Relaxed structures from a DFT study of Ce in place of Hf at the 180° domain wall on (010) in polar orthorhombic (Pca21) HfO2

They can include metastable forms and reference structures, such as a clean host or a free molecule. Learned potentials proposed many of the starting structures, and made any amorphous part.

The defect with the wall at one place (CeHf55O112), relaxed in r2SCAN+rVV10:
168
Lattice="5.0433 5.2312 0 -5.0433 5.2312 0 0.0001 0.0002 35.0619" pbc="T T T"
O -1.279 1.368 0.249
O -3.8 6.477 0.249
O 1.243 6.477 0.249
O -1.279 6.599 0.249
Hf 0.023 2.796 1.167
Hf -2.499 5.049 1.167
Hf 2.544 5.049 1.167
Hf 0.023 8.027 1.167
O -3.142 3.278 2.122
O 1.901 3.278 2.122
O -0.621 4.567 2.122
O -0.621 9.798 2.122
O -0.609 1.949 2.899
O -3.131 5.896 2.899
O 1.912 5.896 2.899
O -0.609 7.18 2.899
Hf 0.045 0.175 3.85
Hf 0.045 5.406 3.85
Hf -2.476 7.669 3.85
Hf 2.567 7.669 3.849
O -1.218 3.854 4.793
O -3.74 3.99 4.793
O 1.303 3.99 4.793
O -1.218 9.086 4.793
O 1.305 1.374 5.226
O -1.217 6.47 5.226
O 3.826 6.47 5.226
O 1.305 6.605 5.226
Hf 0.047 2.791 6.165
Hf -2.474 5.053 6.165
Hf 2.569 5.053 6.165
Hf 0.047 8.022 6.165
O -3.126 3.28 7.119
O 1.917 3.28 7.119
O -0.605 4.564 7.119
O -0.604 9.796 7.119
O -0.611 1.951 7.897
O -3.132 5.893 7.897
O 1.911 5.893 7.897
O -0.61 7.182 7.897
Hf 0.035 0.179 8.847
Hf 0.035 5.411 8.847
Hf -2.487 7.665 8.847
Hf 2.556 7.665 8.847
O 1.257 3.862 9.77
O -1.264 3.982 9.77
O 3.779 3.982 9.769
O 1.257 9.093 9.77
O 1.287 1.367 10.227
O -1.235 6.477 10.227
O 3.809 6.477 10.227
O 1.287 6.598 10.227
Hf -0.012 2.795 11.146
Hf -2.534 5.05 11.146
Hf 2.509 5.049 11.146
Hf -0.012 8.025 11.146
O -1.887 3.279 12.102
O 3.157 3.279 12.101
O 0.635 4.565 12.102
O 0.635 9.796 12.101
O 0.625 1.949 12.876
O -1.896 5.896 12.876
O 3.148 5.896 12.876
O 0.626 7.179 12.876
Hf -0.029 0.174 13.827
Hf -0.029 5.405 13.829
Hf -2.551 7.67 13.828
Hf 2.493 7.669 13.828
O 1.237 3.85 14.779
O -1.285 3.993 14.778
O 3.758 3.994 14.776
O 1.237 9.082 14.775
O -1.286 1.38 15.202
O -3.807 6.464 15.2
O 1.237 6.461 15.2
O -1.286 6.612 15.201
Hf -0.023 2.785 16.146
Hf -2.547 5.057 16.147
Hf 2.502 5.058 16.148
Hf -0.023 8.021 16.145
O -1.866 3.297 17.12
O 3.178 3.295 17.122
O 0.66 4.542 17.125
O 0.649 9.784 17.115
O 0.662 7.16 17.849
O 0.65 1.932 17.859
O -1.862 5.912 17.857
O 3.176 5.902 17.866
Hf -0.017 0.164 18.84
Hf -0.02 5.41 18.817
Hf -2.55 7.673 18.827
Hf 2.508 7.671 18.827
O 1.253 9.075 19.744
O 1.244 3.852 19.792
O -1.27 3.997 19.775
O 3.761 3.988 19.802
O -1.284 1.377 20.218
O -3.797 6.464 20.194
O 1.232 6.473 20.2
O -1.284 6.626 20.201
Hf -2.502 5.065 21.146
Hf -0.013 8.011 21.146
Hf -0.03 2.804 21.154
Hf 2.472 5.056 21.15
O -4.305 4.531 22.026
O 0.628 4.585 22.122
O -1.844 3.32 22.163
O 3.263 3.396 22.231
O 0.712 1.998 22.839
O -1.896 5.936 22.883
O 3.009 5.985 22.862
O 0.588 7.226 22.919
Ce -0.083 0.112 23.808
Hf -0.044 5.408 23.871
Hf -2.552 7.68 23.901
Hf 2.454 7.707 23.885
O 1.192 3.86 24.827
O -1.316 4.021 24.847
O 3.674 3.946 24.945
O 1.237 9.013 24.947
O 1.248 1.298 25.318
O -1.358 1.422 25.282
O 1.196 6.444 25.253
O -1.3 6.6 25.257
Hf -0.049 2.793 26.224
Hf -2.571 5.063 26.244
Hf 2.439 5.067 26.256
Hf -0.064 7.988 26.267
O -1.876 3.315 27.229
O 0.626 4.549 27.212
O 0.623 9.783 27.217
O 3.148 3.302 27.25
O -1.879 5.923 27.946
O 3.15 5.919 27.95
O 0.619 1.94 27.956
O 0.649 7.152 27.953
Hf -0.053 0.174 28.92
Hf -0.05 5.4 28.933
Hf -2.58 7.673 28.933
Hf 2.483 7.68 28.926
O 1.209 3.851 29.88
O -1.309 4.002 29.885
O 3.733 4.002 29.885
O 1.213 9.078 29.875
O -1.313 1.384 30.3
O -3.836 6.462 30.302
O 1.21 6.466 30.301
O -1.31 6.61 30.299
Hf 2.47 5.058 31.249
Hf -0.051 8.022 31.246
Hf -0.053 2.789 31.251
Hf -2.576 5.056 31.25
O -1.915 3.282 32.206
O 3.126 3.281 32.204
O 0.607 4.562 32.205
O 0.607 9.793 32.206
O 0.618 1.95 32.979
O -1.904 5.895 32.978
O 3.141 5.895 32.978
O 0.617 7.182 32.977
Hf -0.028 0.18 33.932
Hf -0.029 5.412 33.931
Hf -2.55 7.666 33.931
Hf 2.493 7.665 33.932
O -1.249 3.862 34.853
O -3.771 3.983 34.854
O 1.272 3.983 34.853
O -1.249 9.094 34.853

The defect with the wall at one place (CeHf55O112), relaxed in r2SCAN+rVV10:
168
Lattice="5.0433 5.2312 0 -5.0433 5.2312 0 0.0001 0.0002 35.0619" pbc="T T T"
O -1.227 1.366 0.218
O -3.749 6.476 0.218
O 1.295 6.476 0.218
O -1.227 6.597 0.218
Hf 0.073 2.794 1.136
Hf -2.449 5.048 1.136
Hf 2.594 5.049 1.136
Hf 0.073 8.025 1.136
O -3.097 3.278 2.092
O 1.947 3.279 2.093
O -0.575 4.564 2.093
O -0.575 9.795 2.092
O -0.565 1.948 2.867
O -3.087 5.895 2.866
O 1.957 5.895 2.867
O -0.565 7.179 2.867
Hf 0.09 0.174 3.817
Hf 0.09 5.405 3.819
Hf -2.432 7.668 3.818
Hf 2.611 7.669 3.818
O -1.176 3.849 4.771
O -3.697 3.993 4.767
O 1.346 3.993 4.769
O -1.176 9.081 4.766
O -1.175 1.232 5.19
O -1.176 6.461 5.191
O -3.697 6.61 5.193
O 1.347 6.611 5.191
Hf 0.084 2.784 6.137
Hf -2.441 5.057 6.14
Hf 2.608 5.056 6.137
Hf 0.084 8.02 6.136
O -3.117 3.295 7.113
O 1.927 3.296 7.111
O -0.599 4.541 7.117
O -0.588 9.783 7.107
O 1.923 5.912 7.848
O -0.6 7.159 7.84
O -0.589 1.931 7.85
O -3.114 5.902 7.857
Hf 0.077 0.163 8.831
Hf 0.082 5.41 8.808
Hf -2.446 7.67 8.818
Hf 2.611 7.672 8.818
O -1.192 9.075 9.735
O -1.183 3.851 9.784
O -3.7 3.987 9.793
O 1.331 3.996 9.766
O -1.185 1.232 10.185
O -1.171 6.472 10.191
O -3.697 6.608 10.209
O 1.346 6.626 10.192
Hf 0.092 2.804 11.146
Hf -2.41 5.055 11.14
Hf 2.563 5.065 11.137
Hf 0.074 8.011 11.137
O 4.366 4.532 12.017
O -0.566 4.585 12.113
O 1.907 3.319 12.153
O -3.201 3.396 12.223
O -0.649 1.997 12.831
O 1.958 5.935 12.875
O -2.947 5.984 12.854
O -0.526 7.225 12.911
Ce -4.898 5.343 13.799
Hf 0.106 5.407 13.863
Hf -2.392 7.706 13.877
Hf 2.614 7.68 13.893
O -1.13 3.859 14.818
O 1.378 4.02 14.837
O -3.612 3.944 14.938
O -1.175 9.011 14.939
O -1.133 6.442 15.244
O 1.362 6.598 15.248
O -1.186 1.297 15.31
O -3.623 6.653 15.275
Hf 0.111 2.792 16.217
Hf -2.377 5.066 16.247
Hf 2.633 5.062 16.235
Hf 0.126 7.987 16.259
O -3.086 3.301 17.242
O 1.938 3.314 17.22
O -0.564 4.547 17.203
O -0.562 9.781 17.208
O -0.556 1.938 17.948
O -3.089 5.917 17.941
O 1.94 5.921 17.937
O -0.587 7.15 17.945
Hf 0.114 0.172 18.911
Hf 0.112 5.399 18.925
Hf -2.421 7.679 18.917
Hf 2.642 7.671 18.925
O -1.147 3.849 19.871
O -3.671 4 19.876
O 1.371 4 19.876
O -1.151 9.076 19.867
O -1.145 1.229 20.294
O -1.148 6.464 20.293
O -3.668 6.614 20.291
O 1.373 6.608 20.29
Hf 0.114 2.787 21.242
Hf -2.409 5.057 21.24
Hf 2.638 5.054 21.242
Hf 0.113 8.021 21.238
O -3.065 3.28 22.195
O 1.977 3.281 22.197
O -0.545 4.561 22.197
O -0.545 9.791 22.197
O -0.556 1.948 22.97
O -3.079 5.893 22.969
O 1.966 5.893 22.969
O -0.556 7.18 22.969
Hf 0.089 0.178 23.923
Hf 0.09 5.41 23.922
Hf -2.431 7.664 23.923
Hf 2.611 7.664 23.922
O 1.31 3.861 24.844
O -1.211 3.981 24.844
O 3.832 3.981 24.844
O 1.31 9.092 24.844
O -1.182 1.244 25.302
O -1.182 6.475 25.302
O -3.704 6.598 25.302
O 1.34 6.598 25.302
Hf 0.038 2.794 26.219
Hf -2.484 5.048 26.22
Hf 2.559 5.048 26.22
Hf 0.038 8.025 26.22
O -1.84 3.276 27.175
O -4.362 4.565 27.175
O 0.681 4.566 27.175
O -1.84 8.508 27.175
O 0.67 1.947 27.951
O -1.852 5.895 27.952
O 3.191 5.895 27.952
O 0.67 7.178 27.952
Hf 0.015 0.174 28.902
Hf 0.015 5.405 28.902
Hf -2.507 7.668 28.902
Hf 2.536 7.668 28.902
O 1.278 3.853 29.846
O -1.243 3.989 29.846
O 3.8 3.989 29.846
O 1.278 9.084 29.846
O -1.245 1.373 30.278
O -3.766 6.469 30.278
O 1.277 6.469 30.278
O -1.245 6.604 30.278
Hf 0.012 2.79 31.217
Hf -2.509 5.052 31.217
Hf 2.534 5.052 31.217
Hf 0.013 8.021 31.217
O -1.857 3.279 32.172
O -4.379 4.563 32.172
O 0.664 4.563 32.172
O -1.857 8.51 32.172
O 0.671 1.95 32.949
O -1.851 5.892 32.949
O 3.192 5.892 32.949
O 0.671 7.181 32.949
Hf 0.025 0.178 33.9
Hf 0.025 5.41 33.9
Hf -2.496 7.664 33.9
Hf 2.547 7.664 33.9
O -1.197 3.861 34.822
O -3.719 3.981 34.822
O 1.324 3.981 34.822
O -1.197 9.092 34.822

The defect with the wall at one place (CeHf55O112), relaxed in r2SCAN+rVV10:
168
Lattice="5.0433 5.2312 0 -5.0433 5.2312 0 0.0001 0.0002 35.0619" pbc="T T T"
O -1.272 1.366 0.236
O -3.794 6.475 0.236
O 1.249 6.475 0.236
O -1.272 6.597 0.236
Hf 0.029 2.794 1.153
Hf -2.492 5.047 1.153
Hf 2.551 5.047 1.153
Hf 0.029 8.025 1.153
O -3.135 3.276 2.108
O 1.908 3.276 2.108
O -0.614 4.566 2.108
O -0.614 9.797 2.108
O -0.602 1.947 2.885
O -3.124 5.894 2.885
O 1.92 5.894 2.885
O -0.602 7.179 2.885
Hf 0.052 0.174 3.836
Hf 0.052 5.405 3.835
Hf -2.469 7.668 3.836
Hf 2.574 7.668 3.836
O -1.211 3.853 4.778
O -3.733 3.989 4.778
O 1.31 3.989 4.778
O -1.211 9.085 4.778
O 1.312 1.373 5.212
O -1.21 6.469 5.212
O 3.833 6.469 5.212
O 1.312 6.604 5.211
Hf 2.576 5.052 6.15
Hf 0.055 2.79 6.15
Hf -2.467 5.052 6.15
Hf 0.055 8.021 6.15
O -3.119 3.279 7.104
O 1.924 3.279 7.105
O -0.597 4.564 7.105
O -0.597 9.795 7.104
O -0.603 1.951 7.883
O -3.125 5.892 7.882
O 1.919 5.892 7.882
O -0.603 7.182 7.882
Hf 0.041 0.179 8.831
Hf 0.042 5.41 8.833
Hf -2.48 7.664 8.832
Hf 2.563 7.664 8.832
O 1.265 3.862 9.756
O -1.257 3.981 9.755
O 3.786 3.982 9.753
O 1.265 9.093 9.752
O 1.293 1.367 10.211
O -1.229 6.476 10.212
O 3.815 6.476 10.213
O 1.294 6.597 10.212
Hf -0.006 2.792 11.13
Hf -2.53 5.048 11.13
Hf 2.519 5.049 11.132
Hf -0.006 8.028 11.129
O -1.881 3.278 12.084
O 0.644 4.56 12.089
O -1.881 8.507 12.085
O 0.635 9.802 12.08
O 0.627 1.947 12.864
O -1.885 5.896 12.861
O 3.152 5.886 12.87
O 0.637 7.175 12.853
Hf -0.017 0.167 13.825
Hf -0.021 5.413 13.802
Hf -2.55 7.669 13.812
Hf 2.507 7.667 13.811
O 1.255 9.081 14.722
O 1.246 3.857 14.77
O -1.268 3.989 14.754
O 3.763 3.98 14.78
O -1.282 1.371 15.206
O -3.794 6.468 15.181
O 1.235 6.476 15.187
O -1.282 6.62 15.188
Hf -0.028 2.804 16.136
Hf -2.501 5.062 16.127
Hf 2.473 5.054 16.131
Hf -0.012 8.011 16.128
O -4.308 4.531 17.006
O -1.847 3.316 17.143
O 0.625 4.585 17.102
O 3.259 3.393 17.211
O 0.706 1.998 17.824
O 3.004 5.981 17.848
O -1.901 5.932 17.868
O 0.583 7.226 17.903
Ce -0.085 0.11 18.791
Hf -0.046 5.406 18.854
Hf -2.555 7.678 18.883
Hf 2.452 7.705 18.868
O 1.19 3.858 19.809
O -1.318 4.018 19.828
O 3.672 3.943 19.928
O 1.235 9.011 19.93
O 1.193 6.441 20.235
O -1.302 6.598 20.239
O 1.246 1.296 20.301
O -1.36 1.42 20.265
Hf -0.051 2.791 21.207
Hf -2.572 5.061 21.227
Hf 2.438 5.065 21.239
Hf -0.066 7.986 21.25
O -1.876 3.314 22.213
O 3.149 3.302 22.236
O 0.627 4.545 22.196
O 0.625 9.778 22.202
O 0.617 1.936 22.937
O -1.879 5.922 22.927
O 3.15 5.918 22.931
O 0.648 7.147 22.935
Hf -0.056 0.17 23.902
Hf -0.054 5.397 23.916
Hf -2.584 7.672 23.915
Hf 2.479 7.679 23.908
O 1.205 3.844 24.869
O -1.313 4.004 24.874
O 3.729 4.004 24.875
O 1.209 9.071 24.865
O -1.316 1.389 25.28
O -3.84 6.453 25.282
O 1.207 6.457 25.281
O -1.314 6.614 25.278
Hf -0.053 2.783 26.238
Hf -2.576 5.057 26.238
Hf 2.471 5.059 26.236
Hf -0.051 8.016 26.233
O -1.891 3.296 27.212
O 3.151 3.296 27.211
O 0.631 4.543 27.212
O 0.631 9.774 27.213
O 0.634 1.929 27.944
O -1.889 5.911 27.944
O 3.157 5.912 27.944
O 0.633 7.161 27.943
Hf -0.045 0.17 28.918
Hf -0.045 5.402 28.916
Hf -2.566 7.671 28.917
Hf 2.476 7.671 28.917
O 1.217 3.846 29.868
O -1.304 3.995 29.868
O 3.739 3.995 29.868
O 1.217 9.077 29.868
O -1.306 1.377 30.29
O -3.828 6.463 30.29
O 1.215 6.463 30.29
O -1.306 6.609 30.29
Hf -0.046 2.788 31.236
Hf -2.568 5.053 31.237
Hf 2.475 5.053 31.237
Hf -0.046 8.019 31.237
O -1.91 3.28 32.192
O 3.133 3.28 32.192
O 0.611 4.561 32.192
O 0.611 9.792 32.192
O 0.623 1.949 32.966
O -1.899 5.892 32.966
O 3.144 5.892 32.966
O 0.623 7.18 32.966
Hf -0.023 0.178 33.919
Hf -0.022 5.409 33.919
Hf -2.544 7.663 33.919
Hf 2.499 7.663 33.919
O -1.243 3.861 34.84
O -3.765 3.981 34.84
O 1.278 3.981 34.84
O -1.243 9.092 34.84

The defect with the wall at one place (CeHf55O112), relaxed in r2SCAN+rVV10:
168
Lattice="5.0433 5.2312 0 -5.0433 5.2312 0 0.0001 0.0002 35.0619" pbc="T T T"
O -1.273 1.366 0.236
O -3.795 6.475 0.236
O 1.249 6.475 0.236
O -1.273 6.597 0.236
Hf 0.028 2.793 1.154
Hf -2.493 5.048 1.154
Hf 2.55 5.048 1.154
Hf 0.028 8.025 1.154
O -3.138 3.277 2.11
O 1.905 3.277 2.11
O -0.617 4.564 2.11
O -0.617 9.795 2.11
O -0.604 1.946 2.884
O -3.125 5.895 2.884
O 1.918 5.895 2.884
O -0.604 7.177 2.884
Hf 0.053 0.172 3.836
Hf 0.053 5.404 3.835
Hf -2.469 7.668 3.836
Hf 2.575 7.668 3.836
O -1.21 3.848 4.785
O -3.732 3.992 4.785
O 1.312 3.992 4.785
O -1.21 9.08 4.785
O 1.312 1.379 5.209
O -1.21 6.462 5.209
O 3.834 6.462 5.209
O 1.312 6.61 5.209
Hf 0.052 2.786 6.154
Hf -2.47 5.055 6.154
Hf 2.573 5.055 6.154
Hf 0.052 8.017 6.154
O -3.145 3.294 7.128
O 1.897 3.294 7.128
O -0.623 4.547 7.127
O -0.625 9.777 7.128
O -0.623 1.931 7.865
O -3.144 5.91 7.865
O 1.9 5.909 7.865
O -0.622 7.162 7.866
Hf 0.056 0.171 8.834
Hf 0.056 5.4 8.836
Hf -2.466 7.67 8.836
Hf 2.577 7.67 8.836
O -1.204 3.845 9.783
O -3.728 3.995 9.782
O 1.318 3.993 9.786
O -1.204 9.078 9.788
O 1.318 1.377 10.208
O -1.203 6.464 10.208
O 3.84 6.463 10.21
O 1.318 6.605 10.209
Hf 0.059 2.785 11.156
Hf -2.461 5.052 11.153
Hf 2.585 5.051 11.155
Hf 0.063 8.021 11.154
O -3.103 3.268 12.094
O 1.922 3.281 12.111
O -0.593 4.56 12.108
O -0.594 9.789 12.12
O -0.596 1.944 12.891
O -3.122 5.891 12.881
O 1.917 5.889 12.887
O -0.604 7.177 12.881
Hf 0.043 5.413 13.828
Hf -2.482 7.663 13.832
Hf 2.57 7.66 13.83
Hf 0.05 0.17 13.854
O 1.279 9.084 14.715
O 1.269 3.868 14.767
O -1.247 3.979 14.754
O 3.784 3.966 14.777
O 1.301 1.378 15.211
O -1.224 6.486 15.216
O 3.815 6.469 15.238
O 1.293 6.602 15.217
Hf -0.013 2.809 16.137
Hf -2.49 5.047 16.135
Hf 2.486 5.046 16.136
Hf -0.002 8.014 16.128
O -4.341 4.563 16.97
O -1.871 3.295 17.127
O 0.601 4.604 17.083
O 3.232 3.371 17.192
O 0.675 2.02 17.855
O -1.929 5.915 17.891
O 2.975 5.957 17.878
O 0.561 7.247 17.924
Ce -0.08 0.116 18.794
Hf -0.045 5.411 18.857
Hf -2.556 7.677 18.888
Hf 2.453 7.699 18.875
O 1.196 3.868 19.808
O -1.312 4.013 19.825
O 3.678 3.939 19.923
O 1.241 9.017 19.929
O 1.197 6.448 20.241
O -1.297 6.594 20.245
O 1.251 1.302 20.309
O -1.354 1.416 20.273
Hf -0.046 2.794 21.208
Hf -2.566 5.062 21.227
Hf 2.443 5.066 21.238
Hf -0.061 7.989 21.25
O -1.874 3.315 22.212
O 3.15 3.302 22.233
O 0.629 4.549 22.195
O 0.626 9.782 22.2
O 0.617 1.94 22.941
O -1.88 5.922 22.93
O 3.149 5.917 22.934
O 0.647 7.152 22.937
Hf -0.054 0.172 23.903
Hf -0.051 5.399 23.917
Hf -2.581 7.673 23.916
Hf 2.481 7.68 23.909
O 1.208 3.846 24.869
O -1.311 4.005 24.873
O 3.732 4.005 24.874
O 1.211 9.073 24.865
O -1.313 1.39 25.28
O -3.837 6.455 25.282
O 1.21 6.459 25.281
O -1.311 6.616 25.279
Hf -0.05 2.785 26.238
Hf -2.574 5.058 26.237
Hf 2.473 5.061 26.236
Hf -0.049 8.018 26.233
O -1.889 3.297 27.212
O 3.153 3.297 27.211
O 0.633 4.545 27.212
O 0.634 9.775 27.212
O 0.635 1.93 27.944
O -1.887 5.912 27.944
O 3.158 5.913 27.944
O 0.634 7.162 27.943
Hf -0.044 0.171 28.918
Hf -0.044 5.402 28.916
Hf -2.565 7.672 28.917
Hf 2.477 7.672 28.917
O 1.218 3.847 29.868
O -1.303 3.996 29.868
O 3.74 3.996 29.868
O 1.218 9.078 29.868
O -1.305 1.378 30.29
O -3.827 6.464 30.29
O 1.216 6.464 30.29
O -1.305 6.61 30.29
Hf -0.045 2.788 31.236
Hf -2.567 5.054 31.236
Hf 2.476 5.054 31.236
Hf -0.045 8.02 31.237
O -1.909 3.281 32.192
O 3.134 3.281 32.192
O 0.612 4.561 32.192
O 0.612 9.793 32.192
O 0.623 1.949 32.966
O -1.899 5.893 32.966
O 3.145 5.893 32.966
O 0.623 7.18 32.966
Hf -0.023 0.178 33.919
Hf -0.023 5.409 33.919
Hf -2.544 7.663 33.918
Hf 2.499 7.664 33.918
O -1.244 3.861 34.84
O -3.765 3.981 34.84
O 1.278 3.981 34.84
O -1.244 9.092 34.84

The defect with the wall at one place (CeHf55O112), relaxed in r2SCAN+rVV10:
168
Lattice="5.0433 5.2312 0 -5.0433 5.2312 0 0.0001 0.0002 35.0619" pbc="T T T"
O -1.22 1.366 0.232
O -3.741 6.477 0.232
O 1.302 6.476 0.232
O -1.22 6.598 0.232
Hf 0.08 2.794 1.15
Hf -2.442 5.049 1.15
Hf 2.601 5.049 1.15
Hf 0.08 8.025 1.15
O -3.089 3.278 2.106
O 1.954 3.278 2.106
O -0.568 4.564 2.106
O -0.568 9.796 2.106
O -0.558 1.948 2.881
O -3.08 5.895 2.881
O 1.964 5.895 2.881
O -0.558 7.179 2.881
Hf 0.096 0.174 3.832
Hf 0.097 5.405 3.832
Hf -2.425 7.669 3.832
Hf 2.618 7.669 3.832
O -1.169 3.85 4.782
O -3.691 3.993 4.781
O 1.353 3.993 4.782
O -1.169 9.081 4.781
O -1.169 1.231 5.205
O -1.169 6.462 5.205
O -3.69 6.612 5.205
O 1.353 6.612 5.204
Hf 0.09 2.786 6.151
Hf -2.432 5.056 6.151
Hf 2.612 5.057 6.151
Hf 0.09 8.017 6.151
O -3.112 3.297 7.126
O 1.931 3.297 7.127
O -0.591 4.545 7.127
O -0.59 9.777 7.126
O -0.589 1.932 7.861
O -3.112 5.911 7.86
O 1.932 5.911 7.86
O -0.59 7.163 7.86
Hf 0.088 0.17 8.83
Hf 0.089 5.401 8.832
Hf -2.433 7.671 8.831
Hf 2.61 7.672 8.832
O -1.174 3.843 9.79
O -3.695 3.999 9.786
O 1.348 3.999 9.788
O -1.174 9.075 9.785
O -1.173 1.228 10.201
O -1.173 6.457 10.201
O -3.694 6.614 10.203
O 1.349 6.615 10.202
Hf 0.086 2.783 11.153
Hf -2.439 5.057 11.155
Hf 2.611 5.056 11.154
Hf 0.086 8.019 11.152
O -3.116 3.294 12.127
O 1.928 3.295 12.126
O -0.598 4.541 12.133
O -0.587 9.783 12.122
O -0.591 1.93 12.865
O -3.116 5.901 12.872
O 1.921 5.912 12.864
O -0.602 7.158 12.854
Hf 0.076 0.164 13.847
Hf 0.079 5.41 13.824
Hf -2.449 7.669 13.833
Hf 2.609 7.672 13.833
O -1.194 9.077 14.745
O -1.186 3.854 14.795
O -3.702 3.982 14.803
O 1.329 3.992 14.774
O -1.187 1.239 15.202
O -1.172 6.477 15.208
O -3.699 6.6 15.227
O 1.344 6.621 15.21
Hf 2.564 5.059 16.145
Hf 0.094 2.805 16.16
Hf -2.409 5.051 16.151
Hf 0.074 8.013 16.151
O -0.652 9.785 17.008
O 1.936 3.301 17.139
O -0.544 4.598 17.107
O -3.184 3.385 17.223
O -0.631 2.018 17.864
O 1.96 5.912 17.899
O -2.93 5.971 17.883
O -0.516 7.246 17.944
Ce -4.898 5.337 18.81
Hf 0.074 5.414 18.879
Hf 2.595 7.647 18.9
Hf -2.413 7.707 18.892
O 1.301 3.879 19.807
O -1.208 3.991 19.814
O 1.371 9.006 19.947
O -1.24 9.162 19.898
O -1.213 1.301 20.319
O -1.173 6.475 20.272
O 1.324 6.55 20.268
O -3.65 6.631 20.3
Hf 0.049 2.797 21.205
Hf -2.454 5.046 21.238
Hf 2.558 5.059 21.229
Hf 0.038 7.988 21.249
O -1.793 3.302 22.206
O -4.346 4.567 22.181
O 0.702 4.565 22.179
O -1.819 8.52 22.211
O 0.69 1.945 22.943
O -1.812 5.91 22.951
O 3.206 5.902 22.956
O 0.709 7.168 22.957
Hf 0.026 0.174 23.9
Hf 0.033 5.399 23.915
Hf -2.498 7.672 23.914
Hf 2.561 7.675 23.914
O 1.289 3.849 24.863
O -1.229 4 24.869
O 3.813 3.999 24.867
O 1.292 9.079 24.858
O -1.23 1.385 25.284
O -3.756 6.461 25.28
O 1.292 6.463 25.286
O -1.23 6.613 25.283
Hf 0.029 2.787 26.235
Hf -2.495 5.059 26.232
Hf 2.553 5.058 26.233
Hf 0.03 8.019 26.229
O -1.817 3.296 27.207
O -4.338 4.548 27.206
O 0.707 4.547 27.207
O -1.817 8.527 27.206
O 0.704 1.931 27.943
O -1.819 5.912 27.943
O 3.226 5.913 27.942
O 0.702 7.164 27.943
Hf 0.025 0.171 28.914
Hf 0.024 5.403 28.912
Hf -2.497 7.673 28.913
Hf 2.545 7.673 28.913
O 1.285 3.847 29.863
O -1.237 3.996 29.863
O 3.806 3.996 29.863
O 1.284 9.079 29.864
O -1.239 1.378 30.286
O -3.761 6.465 30.287
O 1.282 6.465 30.287
O -1.239 6.609 30.287
Hf 0.018 2.79 31.232
Hf -2.503 5.054 31.232
Hf 2.54 5.054 31.232
Hf 0.018 8.021 31.232
O -1.849 3.28 32.187
O -4.371 4.563 32.188
O 0.673 4.563 32.188
O -1.849 8.512 32.188
O 0.68 1.95 32.962
O -1.841 5.894 32.962
O 3.202 5.894 32.962
O 0.68 7.181 32.962
Hf 0.033 0.178 33.914
Hf 0.033 5.41 33.914
Hf -2.489 7.665 33.914
Hf 2.555 7.665 33.914
O -1.19 3.862 34.836
O -3.712 3.981 34.836
O 1.332 3.981 34.836
O -1.19 9.093 34.836
